Relaxed crystal structures

Zr2TlN (R-3m), relaxed in r2SCAN:
{"group": "R-3m", "cell": {"a": 3.355, "c": 21.925}, "sites": [["Zr", "6c", 0, 0, 0.2793], ["N", "3a", 0, 0, 0], ["Tl", "3b", 0, 0, 0.5]]}

Zr2TlPbN (P3m1), relaxed in r2SCAN:
{"group": "P3m1", "cell": {"a": 3.329, "c": 11.122}, "sites": [["N", "1a", 0, 0, 0], ["Zr", "1b", "1/3", "2/3", 0.11], ["Zr", "1c", "2/3", "1/3", 0.8908], ["Tl", "1c", "2/3", "1/3", 0.3424], ["Pb", "1b", "1/3", "2/3", 0.6516]]}

Zr2GaGeN (P3m1), relaxed in r2SCAN:
{"group": "P3m1", "cell": {"a": 3.517, "c": 7.522}, "sites": [["N", "1a", 0, 0, 0], ["Zr", "1b", "1/3", "2/3", 0.1572], ["Zr", "1c", "2/3", "1/3", 0.8432], ["Ga", "1c", "2/3", "1/3", 0.418], ["Ge", "1b", "1/3", "2/3", 0.5927]]}

V2ZnGaN (P3m1), relaxed in r2SCAN:
{"group": "P3m1", "cell": {"a": 2.883, "c": 8.567}, "sites": [["N", "1a", 0, 0, 0], ["V", "1b", "1/3", "2/3", 0.1292], ["V", "1c", "2/3", "1/3", 0.8713], ["Ga", "1c", "2/3", "1/3", 0.3716], ["Zn", "1b", "1/3", "2/3", 0.6225]]}

V2ZnGaN (P3m1), no spin, relaxed in r2SCAN:
{"group": "P3m1", "cell": {"a": 2.886, "c": 8.51}, "sites": [["N", "1a", 0, 0, 0], ["V", "1b", "1/3", "2/3", 0.1289], ["V", "1c", "2/3", "1/3", 0.8746], ["Ga", "1c", "2/3", "1/3", 0.373], ["Zn", "1b", "1/3", "2/3", 0.6249]]}

PbHgTh2N2 (P4mm), relaxed in r2SCAN:
{"group": "P4mm", "cell": {"a": 4.101, "c": 8.37}, "sites": [["N", "2c", 0.5, 0, 0], ["Th", "1a", 0, 0, 0.1344], ["Th", "1b", 0.5, 0.5, 0.864], ["Pb", "1b", 0.5, 0.5, 0.4329], ["Hg", "1a", 0, 0, 0.616]]}

TlLaThN2 (I4mm), relaxed in r2SCAN:
{"group": "I4mm", "cell": {"a": 4.264, "c": 12.891}, "sites": [["Tl", "2a", 0, 0, 0], ["N", "4b", 0, 0.5, 0.2637], ["Th", "2a", 0, 0, 0.3371], ["La", "2a", 0, 0, 0.6741]]}

TlLaThN2 (I4mm), no spin, relaxed in r2SCAN:
{"group": "I4mm", "cell": {"a": 4.258, "c": 12.97}, "sites": [["Tl", "2a", 0, 0, 0], ["N", "4b", 0, 0.5, 0.2634], ["Th", "2a", 0, 0, 0.3364], ["La", "2a", 0, 0, 0.6741]]}

Th2TlCN (I-4m2), relaxed in r2SCAN:
{"group": "I-4m2", "cell": {"a": 4.285, "c": 12.567}, "sites": [["Tl", "2a", 0, 0, 0], ["N", "2c", 0, 0.5, 0.25], ["C", "2d", 0, 0.5, 0.75], ["Th", "4e", 0, 0, 0.3333]]}

TlAcThN2 (I4mm), relaxed in r2SCAN:
{"group": "I4mm", "cell": {"a": 4.31, "c": 13.273}, "sites": [["Tl", "2a", 0, 0, 0], ["N", "4b", 0, 0.5, 0.2769], ["Th", "2a", 0, 0, 0.3467], ["Ac", "2a", 0, 0, 0.6812]]}
